Relaxed structures: R-3m Y2C(0001) on Fm-3m PbSe(111)

8 cells of Y2C(0001) on 6 of PbSe(111), with [1-210] along [11-2]; the film is strained by +4.2% and +4.2% in the plane and −3.2% along its normal. The learned potential PET-MAD placed the film on the substrate, for up to three pairs of terminations. DFT then relaxed up to 6 Å on each side of the interface, with the rest of the substrate held and the rest of the film rigid, and the same atoms of each slab alone.

The interface (16 C, 42 Pb, 42 Se and 32 Y atoms), relaxed in r2SCAN+rVV10:
132
Lattice="-6.5178 -3.763 0 6.5178 -11.2891 0 0 0 48" pbc="T T F"
Pb 2.068 -8.842 6.688
Pb -0.104 -5.079 6.688
Pb -2.277 -1.316 6.688
Se 4.255 -10.086 8.064
Se 2.083 -6.323 8.064
Se -0.09 -2.56 8.064
Se 2.237 -13.753 8.183
Se 0.064 -9.99 8.183
Se -2.109 -6.227 8.183
Pb 2.114 -11.316 9.863
Pb -0.058 -7.553 9.863
Pb -2.231 -3.79 9.863
Pb 4.334 -7.538 10
Pb 2.162 -3.776 10
Pb -0.011 -0.013 10
Se -0.051 -12.574 11.689
Se -2.224 -8.81 11.689
Se -4.397 -5.048 11.689
Se 4.399 -12.51 11.757
Se 2.226 -8.747 11.757
Se 0.054 -4.984 11.757
Pb 0 -10.035 13.499
Pb 4.345 -10.035 13.499
Pb -2.173 -6.272 13.499
Pb 2.173 -6.272 13.499
Pb -4.345 -2.509 13.499
Pb 0 -2.509 13.499
Se 2.173 -11.289 15.273
Se 0 -7.526 15.273
Se 4.345 -7.526 15.273
Se -2.173 -3.763 15.273
Se 2.173 -3.763 15.273
Se 0 0 15.273
Pb 0 -12.543 17.047
Pb -2.173 -8.78 17.047
Pb 2.173 -8.78 17.047
Pb -4.345 -5.017 17.047
Pb 0 -5.017 17.047
Pb -2.173 -1.254 17.047
Se 0 -10.035 18.82
Se 4.345 -10.035 18.82
Se -2.173 -6.272 18.82
Se 2.173 -6.272 18.82
Se -4.345 -2.509 18.82
Se 0 -2.509 18.82
Pb 2.173 -11.289 20.594
Pb 0 -7.526 20.594
Pb 4.345 -7.526 20.594
Pb -2.173 -3.763 20.594
Pb 2.173 -3.763 20.594
Pb 0 0 20.594
Se 0 -12.543 22.368
Se -2.173 -8.78 22.368
Se 2.173 -8.78 22.368
Se -4.345 -5.017 22.368
Se 0 -5.017 22.368
Se -2.173 -1.254 22.368
Pb 0 -10.035 24.142
Pb 4.345 -10.035 24.142
Pb -2.173 -6.272 24.142
Pb 2.173 -6.272 24.142
Pb -4.345 -2.509 24.142
Pb 0 -2.509 24.142
Se -2.205 -3.706 25.763
Se 6.498 -11.275 25.902
Se -2.127 -11.204 25.917
Se 2.155 -11.329 26
Se 0.066 -7.593 26.028
Se 2.17 -3.794 25.956
Pb 2.22 -8.847 27.598
Pb -2.21 -8.709 27.586
Pb 0.254 -12.896 27.843
Pb -2.669 -1.715 27.922
Pb 0.598 -1.934 28.086
Pb 0.834 -5.456 28.233
Pb -2.343 -5.403 28.184
Pb -4.36 -3.618 29.681
Pb 0.082 -9.63 29.94
Se 2.227 -11.423 30.536
Se -4.131 -7.711 30.508
Se -1.003 -13.193 30.633
Se 2.215 -7.698 30.61
Se -1.018 -2.055 30.649
Se -0.924 -5.975 30.71
Y 3.359 -9.573 32.438
Y -3.116 -5.857 32.443
Y 0.158 -3.926 32.377
Y 0.072 -0.15 32.419
Y 3.361 -5.827 32.48
Y -3.129 -2.021 32.483
Y 0.147 -11.535 32.575
Y 0.169 -7.683 32.618
C -5.295 -5.811 33.844
C 1.212 -13.341 33.906
C 4.477 -11.477 33.876
C -2.032 -11.449 33.929
C -2.062 -7.688 33.899
C 1.257 -5.83 33.913
C -2.065 -3.93 33.869
C 1.227 -9.579 33.995
Y 5.544 -9.605 35.142
Y -4.222 -7.684 35.114
Y -0.969 -5.778 35.12
Y -4.222 -3.948 35.084
Y -0.944 -2.065 35.089
Y 2.323 -11.463 35.156
Y -0.972 -9.587 35.155
Y 2.339 -7.7 35.175
Y 1.216 -13.338 38.514
Y -2.043 -11.457 38.514
Y 4.475 -11.457 38.514
Y 1.216 -9.575 38.514
Y -2.043 -7.694 38.514
Y -5.302 -5.812 38.514
Y 1.216 -5.812 38.514
Y -2.043 -3.931 38.514
C -0.961 -13.339 39.882
C 2.298 -11.458 39.882
C -0.961 -9.576 39.882
C -4.22 -7.695 39.882
C 2.298 -7.695 39.882
C -0.961 -5.813 39.882
C -4.22 -3.932 39.882
C -0.961 -2.05 39.882
Y 0.128 -11.457 41.098
Y -3.131 -9.576 41.098
Y 3.387 -9.576 41.098
Y 0.128 -7.694 41.098
Y -3.131 -5.813 41.098
Y -6.39 -3.931 41.098
Y 0.128 -3.931 41.098
Y -3.131 -2.05 41.098

The strained slab of R-3m Y2C(0001) alone (16 C and 32 Y atoms), relaxed in r2SCAN+rVV10:
48
Lattice="-6.5178 -3.763 0 6.5178 -11.2891 0 0 0 21.6" pbc="T T F"
Y 0.189 -11.556 6.608
Y -3.069 -9.675 6.608
Y 3.448 -9.675 6.608
Y 0.189 -7.793 6.608
Y -3.069 -5.912 6.608
Y -6.328 -4.03 6.608
Y 0.189 -4.031 6.608
Y -3.07 -2.149 6.608
C 1.278 -13.442 7.737
C -1.981 -11.561 7.737
C 4.537 -11.561 7.737
C 1.278 -9.679 7.737
C -1.981 -7.798 7.737
C -5.24 -5.916 7.737
C 1.278 -5.916 7.737
C -1.981 -4.035 7.737
Y -0.893 -13.444 9.194
Y 2.366 -11.562 9.194
Y -0.894 -9.681 9.194
Y -4.152 -7.799 9.194
Y 2.366 -7.799 9.194
Y -0.893 -5.918 9.194
Y -4.152 -4.036 9.194
Y -0.893 -2.155 9.194
Y 1.279 -13.448 12.472
Y -1.979 -11.567 12.472
Y 4.538 -11.567 12.472
Y 1.279 -9.685 12.472
Y -1.979 -7.804 12.472
Y -5.238 -5.922 12.472
Y 1.279 -5.922 12.472
Y -1.979 -4.041 12.472
C -0.898 -13.449 13.84
C 2.361 -11.568 13.84
C -0.898 -9.686 13.84
C -4.157 -7.805 13.84
C 2.361 -7.805 13.84
C -0.898 -5.923 13.84
C -4.157 -4.042 13.84
C -0.898 -2.16 13.84
Y 0.191 -11.567 15.056
Y -3.067 -9.686 15.056
Y 3.45 -9.686 15.056
Y 0.191 -7.804 15.056
Y -3.067 -5.923 15.056
Y -6.326 -4.041 15.056
Y 0.191 -4.041 15.056
Y -3.067 -2.16 15.056
